Relaxed surfaces of LiSc2Rh3 (P-3m1)

Miller indices refer to the conventional cell with roughly a = 4.4 Å, c = 10.9 Å. A slab's termination, or an adsorbate's site, needn't be the most stable one. Unless it was free, the lattice is the bulk crystal's, which may come from another functional.

A (0001) slab (2 Li, 6 Rh and 4 Sc atoms), relaxed in r2SCAN with the first 4 atoms held:
12
Lattice="4.4186 0 0 -2.2093 3.8266 0 0 0 24.7731" pbc="T T F"
Li 0 2.551 10.981
Rh 0 0 11.895
Sc 2.209 1.276 12.643
Rh 0 2.551 13.703
Li 2.209 1.276 7.32
Rh 0 2.551 8.47
Sc 0 0 9.24
Rh 2.209 1.276 10.02
Sc 0 0 14.592
Rh 2.209 1.276 15.553
Sc 0 2.551 16.542
Rh 0 0 17.144

A (10-13) slab (8 Li, 24 Rh and 16 Sc atoms), relaxed in r2SCAN with the first 19 atoms held:
48
Lattice="4.4186 0 0 2.2093 15.7528 0 0 0 25.1732" pbc="T T F"
Li 2.209 7.107 10.783
Rh 4.419 5.552 10.99
Sc 2.209 4.11 11.318
Rh 4.419 2.455 11.42
Sc 2.209 0.905 11.633
Rh 2.209 15.107 11.846
Sc 4.419 13.452 11.947
Rh 2.209 12.01 12.275
Li 4.419 10.455 12.482
Rh 2.209 8.9 12.691
Sc 4.419 7.387 12.943
Rh 2.209 5.873 13.195
Li 4.419 4.319 13.403
Rh 2.209 2.763 13.611
Sc 4.419 1.321 13.939
Rh 4.419 15.419 14.04
Sc 2.209 13.869 14.253
Rh 4.419 12.319 14.466
Sc 2.209 10.664 14.567
Rh 2.209 14.228 7.679
Sc 4.419 12.868 7.838
Li 4.419 9.836 8.086
Rh 2.209 11.329 8.132
Rh 2.209 8.369 8.504
Sc 4.419 6.918 8.684
Rh 2.209 5.289 8.947
Sc 4.419 3.704 8.978
Sc 4.419 0.435 9.277
Rh 2.209 2.185 9.341
Rh 4.419 14.777 9.651
Li 2.209 13.188 9.943
Rh 4.419 11.64 10.109
Sc 2.209 10.134 10.375
Rh 4.419 8.611 10.583
Rh 4.419 9.23 14.913
Li 2.209 7.669 15.044
Rh 4.419 6.105 15.333
Sc 2.209 4.633 15.5
Rh 4.419 3.073 15.73
Li 2.209 1.614 16.197
Rh 2.209 15.712 16.156
Sc 4.419 14.263 16.513
Rh 2.209 12.595 16.557
Rh 2.209 9.486 16.926
Sc 4.419 11.056 16.93
Sc 4.419 7.855 17.185
Rh 2.209 6.515 17.309
Li 4.419 4.769 17.755
